Relaxed surfaces of Cs2HgCd2Te4 (Ibam)

Miller indices refer to the conventional cell with roughly a = 6.7 Å, b = 13.2 Å, c = 15.4 Å. A slab's termination, or an adsorbate's site, needn't be the most stable one. Unless it was free, the lattice is the bulk crystal's, which may come from another functional.

A (001) slab (8 Cd, 8 Cs, 4 Hg and 16 Te atoms), relaxed in r2SCAN+rVV10:
36
Lattice="6.7354 0 0 0 13.1784 0 0 0 31.7706" pbc="T T F"
Cs 5.25 1.453 8.757
Cs 4.853 8.042 8.757
Te 1.878 1.753 10.327
Te 5.301 4.792 10.339
Te 1.49 8.342 10.327
Te 4.802 11.381 10.339
Cd 3.379 3.632 11.992
Hg 0.078 6.563 12.024
Cd 6.725 10.222 11.992
Hg 3.29 13.152 12.024
Cd 0.076 3.009 12.094
Cd 3.292 9.598 12.094
Te 4.898 1.711 13.683
Te 5.205 8.301 13.683
Te 1.583 4.877 13.761
Te 1.785 11.466 13.761
Cs 1.596 1.593 15.909
Cs 4.964 4.996 15.862
Cs 1.772 8.182 15.909
Cs 5.139 11.585 15.862
Te 4.95 1.713 18.01
Te 5.153 8.302 18.01
Te 1.53 4.878 18.087
Te 1.838 11.467 18.087
Hg 3.446 0.026 19.747
Cd 3.444 3.58 19.677
Hg 6.657 6.615 19.747
Cd 6.659 10.169 19.677
Cd 0.011 2.957 19.779
Cd 3.357 9.546 19.779
Te 1.934 1.797 21.432
Te 5.246 4.836 21.443
Te 1.434 8.386 21.432
Te 4.858 11.426 21.443
Cs 1.882 5.136 23.014
Cs 1.486 11.725 23.014

A (001) slab (8 Cd, 8 Cs, 4 Hg and 16 Te atoms), relaxed in r2SCAN+rVV10 with the first 14 atoms held:
36
Lattice="6.7354 0 0 0 13.1784 0 0 0 29.6187" pbc="T T F"
Hg 3.368 0 12.038
Cd 0 3.002 12.038
Cd 3.368 3.588 12.038
Hg 0 6.589 12.038
Cd 3.368 9.591 12.038
Cd 0 10.177 12.038
Te 1.839 1.729 13.733
Te 5.207 4.861 13.733
Te 1.529 8.318 13.733
Te 4.897 11.45 13.733
Cs 5.165 1.582 15.885
Cs 1.798 5.008 15.885
Cs 4.938 8.171 15.885
Cs 1.57 11.597 15.885
Cs 1.615 1.549 8.624
Cs 4.982 5.04 8.624
Cs 1.753 8.138 8.624
Cs 5.121 11.629 8.624
Te 4.961 1.747 10.208
Te 1.593 4.842 10.208
Te 5.143 8.336 10.208
Te 1.775 11.432 10.208
Te 1.833 1.731 17.662
Te 5.2 4.858 17.662
Te 1.535 8.321 17.662
Te 4.903 11.447 17.662
Hg 3.368 0 19.469
Cd 0.092 2.954 19.529
Cd 3.46 3.635 19.529
Hg 0 6.589 19.469
Cd 3.275 9.543 19.529
Cd 6.643 10.224 19.529
Te 4.883 1.714 21.052
Te 1.515 4.875 21.052
Te 5.22 8.303 21.052
Te 1.853 11.464 21.052

A (123) slab (12 Cd, 12 Cs, 6 Hg and 24 Te atoms), relaxed in r2SCAN+rVV10:
54
Lattice="10.676 0 0 -3.8843 18.4403 0 0 0 25.3625" pbc="T T F"
Cd 0.416 14.825 8.615
Te 3.211 15.28 8.574
Te 6.378 1.403 8.826
Hg 3.671 1.384 8.923
Cd 2.513 5.345 8.939
Te 5.117 6.333 8.87
Te 4.44 10.887 9.023
Te 1.446 2.835 9.207
Cs 8.605 4.618 9.3
Te 0.702 7.413 9.318
Te -0.247 12.288 9.321
Cs 7.879 9.224 9.427
Cs 5.865 18.208 9.436
Cs 6.823 13.89 9.481
Te -1.031 17.015 9.498
Cd 3.24 8.475 9.757
Hg 2.512 12.757 9.951
Cd 1.93 17.233 10.109
Cd 6.441 1.842 11.633
Hg 5.482 6.351 11.682
Cd 4.756 10.763 11.893
Te 9.215 2.277 12.41
Te 8.223 6.795 12.483
Te 7.341 11.663 12.546
Cs 0.196 9.949 12.568
Te 6.508 16.206 12.6
Cs 2.23 0.794 12.709
Cs 1.184 5.269 12.654
Te 3.698 8.296 12.763
Te 2.865 12.839 12.817
Cs -0.666 14.554 12.795
Te 1.983 17.708 12.879
Te 4.875 3.785 12.952
Cd 5.449 13.74 13.469
Cd 7.649 4.22 13.729
Hg 4.723 18.151 13.681
Cd 8.275 7.27 15.254
Hg 7.694 11.745 15.412
Cd 6.966 16.028 15.606
Cs 4.341 6.294 15.927
Te 0.561 7.488 15.864
Cs 3.383 10.613 15.882
Cs 2.327 15.279 15.935
Te -0.223 12.214 16.041
Te -1.172 17.089 16.044
Cs 5.485 1.445 16.062
Te 1.968 3.227 16.155
Te 5.766 13.615 16.34
Cd 0.901 0.717 16.424
Hg -0.257 4.678 16.44
Te 7.712 4.659 16.536
Te 5.089 18.169 16.492
Cd -0.886 9.678 16.747
Te 6.995 9.223 16.788

A (011) slab (8 Cd, 8 Cs, 4 Hg and 16 Te atoms), relaxed in r2SCAN+rVV10 with the first 22 atoms held:
36
Lattice="6.7354 0 0 3.3677 10.1309 0 0 0 36.2271" pbc="T T F"
Cd 3.368 2.53 12.886
Te 8.264 4.646 13.022
Te 1.839 0.033 13.195
Cd 6.735 2.149 13.331
Cs 4.938 6.376 14.31
Te 4.897 2.609 15.401
Hg 3.368 0.197 15.611
Te 8.264 7.915 15.821
Cs 1.57 4.148 16.912
Cd 3.368 8.375 17.891
Te 1.839 0.36 18.027
Te 4.897 5.878 18.2
Cd 6.735 7.994 18.336
Cs 5.165 2.091 19.315
Te 8.574 8.454 20.406
Hg 3.368 6.042 20.616
Te 1.839 3.63 20.826
Cs 5.165 9.993 21.917
Cd 6.735 4.09 22.896
Te 4.897 6.206 23.032
Te 5.207 1.593 23.205
Cd 3.368 3.709 23.341
Te 1.923 4.194 8.123
Cs 1.834 0.616 9.342
Cd 4.059 4.511 9.785
Hg 7.314 5.043 10.302
Te 5.218 6.892 10.537
Te 5.209 2.059 10.792
Cs 8.543 8.447 12.005
Cs 8.296 7.922 24.222
Te 1.526 4.18 25.435
Te 4.885 9.477 25.69
Hg 6.156 1.196 25.925
Cd 2.677 1.728 26.442
Cs 4.901 5.622 26.885
Te 4.812 2.044 28.104

A (112) slab (12 Cd, 12 Cs, 6 Hg and 24 Te atoms), relaxed in r2SCAN+rVV10:
54
Lattice="10.676 0 0 4.667 13.5251 0 0 0 30.5715" pbc="T T F"
Te 5.507 4.88 8.463
Cs 12.518 6.234 8.846
Hg 5.999 7.631 8.77
Te 8.85 7.836 8.771
Te 4.042 9.346 9.474
Cd 7.946 5.248 9.617
Cd 5.101 11.824 9.868
Cs 11.129 10.973 9.954
Te 7.68 12.828 10.11
Te 9.255 0.184 10.755
Cs 5.724 1.998 11.179
Te 2.248 3.581 11.48
Cd 1.092 1.026 11.594
Cd 8.977 7.71 11.602
Te 8.396 4.87 12.303
Te 11.788 7.983 12.346
Cs 4.743 6.5 12.427
Hg 8.045 12.035 12.817
Hg 11.191 5.26 12.97
Te 7.487 9.253 13.414
Cs 3.72 10.764 13.515
Te 10.809 12.323 13.586
Cd 2.622 2.685 14.235
Cd 10.297 9.503 14.2
Te 1.601 0.087 14.412
Cs 8.734 1.663 14.541
Te 5.226 3.515 14.888
Te 11.407 4.451 15.684
Cs 7.899 6.303 16.031
Te 4.355 7.879 16.159
Cd 3.334 5.281 16.336
Cd 11.002 11.988 16.372
Te 10.49 9.168 16.986
Cs 6.904 10.727 17.056
Te 13.813 12.238 17.157
Hg 5.441 2.706 17.601
Hg 13.255 9.456 17.754
Cs 1.213 1.466 18.145
Te 9.512 13.508 18.226
Te 8.236 3.096 18.268
Cd 7.655 0.256 18.97
Cd 4.864 6.94 18.977
Te 3.708 4.385 19.092
Cs 10.908 5.968 19.393
Te 7.377 7.781 19.817
Te 13.619 8.663 20.461
Cs 10.171 10.518 20.617
Cd 5.523 9.667 20.704
Cd 8.687 2.718 20.955
Te 6.581 12.145 21.097
Cs 4.114 1.732 21.726
Te 7.783 0.13 21.801
Hg 10.634 0.335 21.801
Te 11.126 3.086 22.108
